Relaxed surfaces of MgLi3SbTe3Cs4 (P4/nmm)

Miller indices refer to the conventional cell with roughly a = 4.9 Å, c = 33.0 Å. A slab's termination, or an adsorbate's site, needn't be the most stable one. Unless it was free, the lattice is the bulk crystal's, which may come from another functional.

A (001) slab (8 Cs, 6 Li, 2 Mg, 2 Sb and 6 Te atoms), relaxed in r2SCAN+rVV10 with the first 15 atoms held:
24
Lattice="4.8672 0 0 0 4.8672 0 0 0 46.7417" pbc="T T F"
Sb 3.65 3.65 12.836
Cs 1.217 1.217 14.353
Cs 3.65 3.65 16.807
Te 1.217 1.217 18.203
Li 3.65 1.217 19.608
Li 1.217 3.65 19.608
Te 3.65 3.65 21.014
Cs 1.217 1.217 22.402
Cs 3.65 3.65 24.886
Te 1.217 1.217 26.273
Li 3.65 1.217 27.679
Li 1.217 3.65 27.679
Te 3.65 3.65 29.085
Cs 1.217 1.217 30.473
Cs 3.65 3.65 32.957
Cs 3.65 3.65 7.994
Sb 1.217 1.217 9.607
Mg 3.65 1.217 11.214
Mg 1.217 3.65 11.214
Te 1.217 1.217 34.436
Li 3.65 1.217 35.931
Li 1.217 3.65 35.931
Te 3.65 3.65 37.43
Cs 1.217 1.217 38.873

A (100) slab (24 Cs, 18 Li, 6 Mg, 6 Sb and 18 Te atoms), relaxed in r2SCAN+rVV10:
72
Lattice="4.8672 0 0 0 32.8159 0 0 0 28.5481" pbc="T T F"
Cs 1.217 10.86 7.612
Cs 1.217 18.924 7.626
Cs 1.217 2.804 7.679
Cs 1.217 27.015 7.674
Te 1.217 6.653 8.016
Te 1.217 14.732 8.004
Te 1.217 22.795 8.023
Sb 1.217 31.005 8.116
Li 3.65 7.735 8.286
Li 3.65 15.808 8.281
Li 3.65 23.869 8.296
Mg 3.65 32.254 8.39
Te 3.65 9.661 10.323
Te 3.65 17.718 10.339
Sb 3.65 1.453 10.436
Li 1.217 8.181 10.398
Li 1.217 16.242 10.404
Li 1.217 24.293 10.428
Te 3.65 25.768 10.368
Mg 1.217 32.639 10.534
Cs 3.65 5.319 10.608
Cs 3.65 13.414 10.603
Cs 3.65 21.468 10.619
Cs 3.65 29.492 10.712
Cs 1.217 3.052 12.936
Cs 1.217 11.073 12.897
Cs 1.217 19.12 12.918
Cs 1.217 27.175 12.947
Te 1.217 6.92 13.043
Li 3.65 8.314 12.962
Li 3.65 16.361 12.986
Li 3.65 24.406 13.005
Mg 3.65 32.78 13.017
Te 1.217 14.967 13.057
Te 1.217 23.015 13.078
Sb 1.217 31.217 13.11
Sb 3.65 1.598 15.439
Mg 1.217 0.036 15.531
Li 1.217 8.409 15.543
Te 3.65 9.8 15.47
Te 3.65 17.848 15.491
Te 3.65 25.896 15.505
Cs 3.65 5.641 15.601
Cs 3.65 13.696 15.63
Li 1.217 16.454 15.562
Li 1.217 24.502 15.586
Cs 3.65 29.764 15.612
Cs 3.65 21.743 15.651
Cs 1.217 3.323 17.836
Cs 1.217 11.348 17.929
Cs 1.217 19.402 17.945
Cs 1.217 27.497 17.94
Mg 3.65 0.176 18.014
Li 3.65 8.523 18.12
Li 3.65 16.574 18.144
Li 3.65 24.635 18.15
Sb 1.217 31.363 18.112
Te 1.217 7.048 18.18
Te 1.217 15.098 18.209
Te 1.217 23.155 18.225
Mg 1.217 0.562 20.158
Li 1.217 8.947 20.252
Li 1.217 17.008 20.267
Li 1.217 25.081 20.262
Sb 3.65 1.811 20.432
Te 3.65 10.021 20.525
Te 3.65 18.084 20.544
Te 3.65 26.163 20.532
Cs 3.65 5.801 20.874
Cs 3.65 13.892 20.922
Cs 3.65 21.956 20.936
Cs 3.65 30.012 20.869

A (001) slab (8 Cs, 6 Li, 2 Mg, 2 Sb and 6 Te atoms), relaxed in r2SCAN+rVV10 with the first 14 atoms held:
24
Lattice="4.8672 0 0 0 4.8672 0 0 0 46.7119" pbc="T T F"
Cs 1.217 1.217 13.777
Cs 3.65 3.65 16.261
Te 1.217 1.217 17.648
Li 3.65 1.217 19.055
Li 1.217 3.65 19.055
Te 3.65 3.65 20.46
Cs 1.217 1.217 21.856
Cs 3.65 3.65 24.31
Sb 1.217 1.217 25.826
Mg 3.65 1.217 27.391
Mg 1.217 3.65 27.391
Sb 3.65 3.65 28.956
Cs 1.217 1.217 30.473
Cs 3.65 3.65 32.927
Cs 3.65 3.65 7.86
Te 1.217 1.217 9.304
Li 3.65 1.217 10.804
Li 1.217 3.65 10.804
Te 3.65 3.65 12.297
Te 1.217 1.217 34.413
Li 3.65 1.217 35.905
Li 1.217 3.65 35.905
Te 3.65 3.65 37.405
Cs 1.217 1.217 38.849

A (001) slab (16 Cs, 12 Li, 4 Mg, 4 Sb and 12 Te atoms), relaxed in r2SCAN+rVV10:
48
Lattice="6.8833 0 0 0 6.8833 0 0 0 49.1959" pbc="T T F"
Li 3.442 1.721 7.788
Li 3.442 5.162 7.788
Te 4.998 0 8.908
Te 1.886 3.442 8.908
Cs 1.481 0 10.396
Cs 5.402 3.442 10.396
Cs 5.104 0 12.918
Cs 1.78 3.442 12.918
Te 1.702 0 14.392
Te 5.182 3.442 14.392
Li 0 1.721 15.883
Li 3.442 1.721 15.889
Li 0 5.162 15.883
Li 3.442 5.162 15.889
Te 5.158 0 17.381
Te 1.725 3.442 17.381
Cs 1.717 0 18.856
Cs 5.166 3.442 18.856
Cs 5.161 0 21.369
Cs 1.722 3.442 21.369
Sb 1.721 0 22.989
Sb 5.163 3.442 22.989
Mg 0 1.721 24.598
Mg 3.442 1.721 24.598
Mg 0 5.162 24.598
Mg 3.442 5.162 24.598
Sb 5.162 0 26.207
Sb 1.721 3.442 26.207
Cs 1.72 0 27.826
Cs 5.164 3.442 27.826
Cs 5.159 0 30.34
Cs 1.725 3.442 30.34
Te 1.717 0 31.815
Te 5.167 3.442 31.815
Li 0 1.721 33.306
Li 3.442 1.721 33.313
Li 0 5.162 33.306
Li 3.442 5.162 33.313
Te 5.143 0 34.804
Te 1.74 3.442 34.804
Cs 1.662 0 36.278
Cs 5.221 3.442 36.278
Cs 4.923 0 38.8
Cs 1.96 3.442 38.8
Te 1.556 0 40.288
Te 5.327 3.442 40.288
Li 0 1.721 41.407
Li 0 5.162 41.407

A (001) slab (16 Cs, 12 Li, 4 Mg, 4 Sb and 12 Te atoms), relaxed in r2SCAN+rVV10 with the first 25 atoms held:
48
Lattice="4.8672 0 0 0 4.8672 0 0 0 79.5278" pbc="T T F"
Cs 3.65 3.65 24.31
Sb 1.217 1.217 25.826
Mg 3.65 1.217 27.391
Mg 1.217 3.65 27.391
Sb 3.65 3.65 28.956
Cs 1.217 1.217 30.473
Cs 3.65 3.65 32.927
Te 1.217 1.217 34.322
Li 3.65 1.217 35.728
Li 1.217 3.65 35.728
Te 3.65 3.65 37.134
Cs 1.217 1.217 38.522
Cs 3.65 3.65 41.006
Te 1.217 1.217 42.393
Li 3.65 1.217 43.799
Li 1.217 3.65 43.799
Te 3.65 3.65 45.205
Cs 1.217 1.217 46.592
Cs 3.65 3.65 49.076
Te 1.217 1.217 50.464
Li 3.65 1.217 51.871
Li 1.217 3.65 51.871
Te 3.65 3.65 53.276
Cs 1.217 1.217 54.672
Cs 3.65 3.65 57.126
Cs 3.65 3.65 7.398
Te 1.217 1.217 8.843
Li 3.65 1.217 10.34
Li 1.217 3.65 10.34
Te 3.65 3.65 11.832
Cs 1.217 1.217 13.3
Cs 3.65 3.65 15.836
Te 1.217 1.217 17.304
Li 3.65 1.217 18.797
Li 1.217 3.65 18.797
Te 3.65 3.65 20.291
Cs 1.217 1.217 21.749
Sb 1.217 1.217 58.745
Mg 3.65 1.217 60.35
Mg 1.217 3.65 60.35
Sb 3.65 3.65 61.956
Cs 1.217 1.217 63.566
Cs 3.65 3.65 66.085
Te 1.217 1.217 67.556
Li 3.65 1.217 69.048
Li 1.217 3.65 69.048
Te 3.65 3.65 70.545
Cs 1.217 1.217 71.99

A (001) slab (16 Cs, 12 Li, 4 Mg, 4 Sb and 12 Te atoms), relaxed in r2SCAN+rVV10 with the first 25 atoms held:
48
Lattice="4.8672 0 0 0 4.8672 0 0 0 79.5576" pbc="T T F"
Cs 1.217 1.217 22.402
Cs 3.65 3.65 24.886
Te 1.217 1.217 26.273
Li 3.65 1.217 27.679
Li 1.217 3.65 27.679
Te 3.65 3.65 29.085
Cs 1.217 1.217 30.473
Cs 3.65 3.65 32.957
Te 1.217 1.217 34.344
Li 3.65 1.217 35.751
Li 1.217 3.65 35.751
Te 3.65 3.65 37.156
Cs 1.217 1.217 38.552
Cs 3.65 3.65 41.006
Sb 1.217 1.217 42.522
Mg 3.65 1.217 44.087
Mg 1.217 3.65 44.087
Sb 3.65 3.65 45.652
Cs 1.217 1.217 47.168
Cs 3.65 3.65 49.623
Te 1.217 1.217 51.018
Li 3.65 1.217 52.424
Li 1.217 3.65 52.424
Te 3.65 3.65 53.83
Cs 1.217 1.217 55.218
Cs 3.65 3.65 7.494
Sb 1.217 1.217 9.11
Mg 3.65 1.217 10.722
Mg 1.217 3.65 10.722
Sb 3.65 3.65 12.332
Cs 1.217 1.217 13.946
Cs 3.65 3.65 16.465
Te 1.217 1.217 17.938
Li 3.65 1.217 19.431
Li 1.217 3.65 19.431
Te 3.65 3.65 20.924
Cs 3.65 3.65 57.802
Te 1.217 1.217 59.256
Li 3.65 1.217 60.751
Li 1.217 3.65 60.751
Te 3.65 3.65 62.244
Cs 1.217 1.217 63.713
Cs 3.65 3.65 66.249
Te 1.217 1.217 67.717
Li 3.65 1.217 69.209
Li 1.217 3.65 69.209
Te 3.65 3.65 70.707
Cs 1.217 1.217 72.153
